Relaxed surfaces of Ag4HgPbZn4As6O24 (C2)

Miller indices refer to the conventional cell with roughly a = 12.4 Å, b = 13.1 Å, c = 6.8 Å, beta = 113.9°. A slab's termination, or an adsorbate's site, needn't be the most stable one. Unless it was free, the lattice is the bulk crystal's, which may come from another functional.

A (110) slab (8 Ag, 12 As, 2 Hg, 48 O, 2 Pb and 8 Zn atoms), relaxed in r2SCAN with the first 38 atoms held:
80
Lattice="6.792 0 0 2.5101 8.6664 0 0 0 31.6703" pbc="T T F"
O 5.671 1.8 11.648
O 6.501 5.718 11.777
O 6.501 8.433 12.323
Zn 4.431 8.665 12.579
As 5.379 0.572 12.826
O 2.436 8.214 12.851
O 2.393 3.546 13.418
As 5.906 5.759 13.362
Hg 2.51 5.918 13.498
O 5.311 4.185 13.551
O 4.641 6.868 13.627
O 1.797 1.01 14.442
O 5.2 1.24 14.369
O 7.172 6.183 14.42
As 1.97 2.665 14.781
Zn 5.344 3.115 15.218
O 7.389 3.306 15.508
Ag 5.906 8.318 15.573
Ag 2.51 8.564 15.785
O 3.306 2.765 15.886
O 2.585 5.61 15.864
O 5.311 5.119 16.157
Zn 7.382 5.407 16.35
As 3.923 5.734 16.881
O 7.506 7.396 17.08
O 5.495 2.368 17.262
O 4.102 7.358 17.318
O 1.297 1.717 18.015
Pb 3.396 2.556 18.082
O 7.437 4.348 18.073
As 6.792 2.812 18.303
O 3.632 4.746 18.267
O 3.486 0.413 18.608
As 7.332 7.972 18.669
Zn 3.958 8.469 19.05
O 6.195 0.118 19.198
O 6.909 6.751 19.738
O 6.147 2.807 19.857
O 5.2 4.133 7.426
O 1.285 4.242 7.476
Ag 4.988 7.616 7.839
Zn 3.212 4.314 8.04
As 6.615 4.57 8.255
O 1.462 1.019 8.449
O 3.382 6.147 8.657
O 6.526 6.207 8.704
Pb 5.968 1.316 9.276
O 3.364 2.933 9.436
O 3.795 0.311 9.471
As 2.551 1.452 9.661
O 6.563 3.607 9.703
As 3.083 6.675 10.235
O 8.537 7.696 10.211
Zn 6.543 7.215 10.49
O 4.436 7.512 10.784
O 1.828 1.58 11.194
O 2.833 5.319 11.25
Ag 4.328 3.601 11.493
Ag 7.716 3.686 11.564
O 3.125 3.046 20.206
Ag 5.077 4.906 20.191
Ag 1.555 4.96 20.271
O 3.952 6.915 20.373
O 1.484 0.957 20.817
Zn 6.192 1.271 21.178
O 4.215 0.754 21.334
As 2.871 1.759 21.342
As 3.391 7.035 21.976
O 6.359 5.028 22.063
Hg 6.736 7.226 22.185
O 8.857 8.099 22.204
O 2.762 5.491 22.257
O 2.63 2.404 22.863
O 6.29 2.365 22.866
O 4.587 7.569 23.049
As 6.276 3.967 23.45
Zn 2.882 4.168 23.68
Ag 1.014 0.929 23.812
O 4.808 4.25 24.239
O 7.699 4.236 24.33

A (100) slab (8 Ag, 12 As, 2 Hg, 48 O, 2 Pb and 8 Zn atoms), relaxed in r2SCAN with the first 32 atoms held:
80
Lattice="6.792 0 0 0 13.1149 0 0 0 27.9316" pbc="T T F"
O 1.297 2.699 11.63
O 4.661 10.285 11.657
O 6.147 4.728 12.312
O 2.801 8.206 12.305
O 3.161 5.156 12.425
O 6.675 7.635 12.622
O 3.486 2.1 12.932
O 4.996 12.943 12.876
O 0.074 10.796 13.124
O 1.592 13.069 13.081
O 6.195 2.263 13.571
Zn 4.871 10.96 13.625
As 4.822 1.302 13.702
Zn 1.448 1.928 13.665
O 2.801 10.617 13.667
As 1.413 11.555 13.812
As 2.869 4.998 14.119
As 6.252 7.86 14.23
O 1.481 4.059 14.265
Zn 6.202 4.403 14.307
Zn 2.834 8.485 14.266
O 4.879 8.82 14.36
O 4.208 4.239 14.808
O 2.69 6.512 14.85
O 0.796 8.658 15
O 6.078 6.385 15.055
O 4.399 1.078 15.309
O 1.121 11.714 15.507
O 1.481 1.648 15.627
O 4.927 11.286 15.62
O 6.413 3.727 16.275
O 2.985 9.257 16.301
O 4.275 6.631 7.305
O 0.865 6.713 7.426
O 5.719 4.311 7.799
O 2.287 9.035 7.888
O 2.838 4.294 7.958
O 6.195 9.048 8.041
Zn 0.827 4.931 8.058
As 4.299 5.17 8.099
Zn 4.196 8.369 8.051
As 0.863 8.189 8.192
O 4.228 5.407 9.858
O 0.79 7.867 9.953
O 4.122 8.27 10.035
O 0.825 4.816 10.078
O 5.742 2.619 10.462
Pb 3.454 3.311 10.745
O 2.189 10.434 10.66
As 0.043 3.709 11.131
As 3.362 9.315 11.133
Hg 6.777 9.604 11.076
Ag 1.914 6.478 11.173
Ag 5.359 6.603 11.18
Ag 6.733 0.568 11.333
Ag 3.184 12.483 11.374
Ag 1.098 5.926 16.557
Ag 4.341 7.126 16.598
Ag 5.715 0.046 16.752
As 0.92 2.758 16.799
As 4.239 10.266 16.801
Ag 2.368 13.035 16.759
Hg 4.297 3.046 16.855
Pb 0.828 9.869 17.187
O 2.093 3.877 17.271
O 5.331 9.176 17.47
O 0.16 1.713 17.897
O 3.457 11.374 17.854
O 3.492 1.31 17.978
O 0.054 11.964 18.073
As 3.419 1.631 19.74
As 6.775 11.727 19.833
Zn 0.086 1.812 19.881
O 4.879 2.491 19.89
Zn 3.455 11.488 19.874
O 1.995 2.478 20.044
O 1.444 10.851 19.974
O 5.355 10.868 20.133
O 3.417 0.156 20.506
O 0.007 0.074 20.627

A (13-1) slab (12 Ag, 18 As, 3 Hg, 72 O, 3 Pb and 12 Zn atoms), relaxed in r2SCAN with the first 49 atoms held:
120
Lattice="11.4701 0 0 -4.1613 12.0133 0 0 0 26.5046" pbc="T T F"
Zn 3.215 4.886 11.212
Hg 1.049 7.606 11.219
O 2.171 1.091 11.256
O 5.194 4.497 11.346
Ag 6.033 1.431 11.533
O 10.025 1.807 11.572
Pb 6.784 7.358 11.599
Zn 4.583 10.09 11.648
O 2.64 10.469 11.562
Ag 0.525 3.063 12.046
O -1.844 9.969 11.969
O 3.028 6.692 12.193
O 6.617 9.531 12.204
As -1.817 5.651 12.42
O -0.93 7.084 12.448
O 0.507 11.758 12.401
Zn -1.435 11.832 12.783
O 8.024 6.025 12.853
As 1.574 10.531 12.876
As 9.236 1.253 12.971
O 2.494 4.004 13.003
O 4.992 11.588 13.023
O 7.713 1.933 13.146
O 0.861 8.999 13.085
Ag 6.486 4.191 13.331
O 5.544 6.75 13.325
O 4.806 2.513 13.523
O -1.122 4.582 13.531
As 3.915 7.297 13.493
O 3.985 8.977 13.467
O -3.469 11.549 13.519
Zn -1.116 8.711 13.704
As 7.309 9.985 13.714
O 2.316 1.507 14.088
As 3.283 2.948 14.075
Ag 1.049 5.697 14.149
O 8.374 8.746 14.114
O 10.203 1.823 14.295
O 2.287 10.958 14.362
O -0.838 10.618 14.536
Hg 6.26 1.215 14.882
O 3.22 6.713 14.919
Zn 4.264 10.509 14.875
O 6.244 10.119 15.009
O 7.851 4.079 15.225
Ag 7.082 7.054 15.196
O -0.396 7.429 15.235
Pb 0.525 0.967 15.262
Zn 9.793 3.699 15.311
O 5.912 11.142 7.515
O 1.618 4.851 7.858
O 5.07 8.078 7.981
Ag 0.819 7.742 8.231
O 3.183 11.736 8.299
Hg 0.175 1.195 8.389
O 2.223 1.155 8.411
Zn 3.458 4.481 8.397
O 5.358 4.056 8.491
O -0.733 6.053 8.53
Ag 6.775 9.329 8.538
O 9.545 1.44 8.644
As 4.802 11.786 8.615
As 0.442 4.89 9.071
O -0.348 3.426 9.307
As 4.08 7.733 9.273
O 2.586 8.543 9.314
O -2.926 10.399 9.415
O 3.768 6.092 9.499
Zn 9.058 6.179 9.489
Ag 1.497 10.927 9.494
O 4.588 1.044 9.78
O 7.065 5.85 9.823
O -0.35 9.197 9.79
As 3.017 1.599 9.868
O 2.908 3.306 9.942
As 6.165 4.335 9.932
Zn 9.279 2.897 10.062
O 5.262 11.168 10.139
O 7.319 3.123 10.226
O 8.676 7.912 10.343
As -1.92 9.443 10.367
O 1.113 5.398 10.57
O 4.954 8.245 10.691
O 9.591 4.913 10.908
Ag -4.109 11.891 10.941
O 3.419 3.677 15.585
O 8.237 0.327 15.674
Ag 1.481 8.61 15.813
O 0.542 3.045 16.018
O 4.264 0.778 16.061
As -0.716 11.287 16.08
O 5.793 5.457 16.301
O 3.541 9.319 16.335
Zn 3.79 5.585 16.423
O -2.351 11.611 16.524
O -1.246 5.239 16.564
As 6.9 4.205 16.668
As -1.215 6.948 16.671
O 8.709 7.596 16.747
O 10.714 0.221 16.883
O 5.978 2.768 16.856
O 9.266 2.495 16.965
As 9.098 0.813 17.057
Zn 4.057 2.444 17.07
Ag 7.394 9.685 17.104
O 0.198 10.318 17.102
O 1.893 5.159 17.283
As 1.21 3.614 17.539
O 3.69 6.971 17.831
As 4.022 8.666 17.848
Ag 2.184 11.203 17.856
O -0.244 7.392 17.967
O 2.431 2.572 18.057
Zn 9.645 4.066 18.121
O 7.775 4.563 18.056
O 5.588 9.024 18.231
O 8.277 0.225 18.376
O -0.008 3.748 18.698
O 2.744 9.124 18.886
Pb 1.658 6.847 19.048

A (22-1) slab (12 Ag, 18 As, 3 Hg, 72 O, 3 Pb and 12 Zn atoms), relaxed in r2SCAN with the first 44 atoms held:
120
Lattice="9.0226 0 0 4.7343 13.3922 0 0 0 27.0212" pbc="T T F"
O 5.998 4.493 11.241
Zn 5.357 0.415 11.387
Zn 2.589 2.154 11.362
Ag 10.908 7.904 11.457
O 6.744 11.431 11.573
O 2.182 5.576 11.871
Zn 4.948 10.247 11.935
O 7.303 0.281 12.226
Ag 7.743 2.624 12.216
O 6.678 6.905 12.241
Hg 4.493 5.945 12.283
O 8.55 8.929 12.362
O 4.505 2.005 12.461
O 9.091 12.437 12.487
O 8.603 4.818 12.573
O 3.522 9.071 12.648
O 1.913 0.574 12.706
As 7.435 12.437 12.788
As 10.241 4.827 13.022
O 1.686 3.155 13.066
As 7.289 8.127 13.228
O 4.682 11.729 13.362
O 6.129 9.301 13.551
Ag 9.982 10.5 13.561
As 12.542 12.908 13.656
As 4.71 2.697 13.98
O 4.218 4.309 14
As 3.396 8.504 14.239
O 4.154 6.983 14.349
O 7.251 11.917 14.377
O 6.319 2.632 14.495
Ag 7.034 5.046 14.511
O 10.475 5.512 14.539
O 10.741 8.485 14.47
O 11.251 12.274 14.519
O 8.499 0.777 14.628
O 7.881 7.414 14.642
Pb 1.51 1.638 14.661
O 3.68 1.814 15.048
Zn 5.777 10.715 15.063
O 4.108 9.505 15.418
Zn 9.722 7.165 15.539
Zn 3.468 5.426 15.564
Ag 9.019 12.915 15.634
O 8.372 6.243 7.437
O 4.215 0.459 7.674
Hg 6.198 1.111 8.029
O 8.23 1.706 8.107
O 10.789 7.205 8.076
O 4.865 8.696 8.126
O 1.365 3.497 8.17
Zn 7 5.139 8.172
Zn 11.934 8.663 8.181
O 11.545 10.514 8.256
Ag 5.53 10.973 8.296
O 5.442 4.076 8.453
O 6.326 13.06 8.478
As 9.136 7.22 8.566
O 8.551 8.823 8.614
As 7.963 13.157 8.877
As 9.114 2.854 9.025
O 8.463 11.506 8.987
Ag 2.48 5.169 9.17
O 6.546 6.714 9.36
O 8.072 4.104 9.541
As 5.385 7.89 9.547
As 11.399 11.164 9.803
O 10.892 12.75 9.809
As 5.253 3.518 10.05
O 5.987 2.012 10.229
O 9.221 6.701 10.185
O 3.981 7.244 10.224
O 3.574 3.563 10.323
Ag 4.74 13.331 10.346
O 3.44 0.556 10.36
Pb 8.178 9.99 10.423
O 9.681 2.081 10.47
O 6.067 9.161 10.494
O 3.957 11.169 10.456
O 10.389 10.156 10.776
Zn 7.702 5.658 10.971
O 9.264 3.036 15.778
Zn 7.26 1.776 16.033
O 9.299 10.688 16.207
O 5.425 5.306 16.415
Ag 5.975 7.524 16.409
O 4.835 11.899 16.392
O 6.741 9.665 16.519
O 1.983 0.567 16.564
O 2.622 7.007 16.605
Hg 11.637 10.993 16.651
O 2.561 4.031 16.758
O 5.769 0.824 16.965
As 9.916 4.036 17.036
O 9.185 5.559 16.993
O 8.825 8.097 17.207
As 8.318 9.716 17.162
O 7.143 3.356 17.334
As 5.426 13.136 17.355
O 8.493 0.857 17.579
Ag 3.547 2.099 17.682
As 6.014 4.526 17.831
As 2.969 7.85 18.042
O 4.655 8 18.248
O 11.29 9.359 18.151
Ag 5.155 10.173 18.507
As 5.946 0.289 18.6
O 9.699 3.412 18.606
O 11.268 12.126 18.635
O 4.798 3.694 18.679
Zn 8.11 2.372 18.84
O 6.741 5.626 18.845
O 8.147 10.279 18.756
O 6.073 12.43 18.753
Zn 8.026 12.137 18.911
Pb 8.823 6.675 19.036
O 4.275 0.293 19.094
Ag 3.416 5.166 19.257
O 11.285 6.917 19.306
O 6.704 1.393 19.63
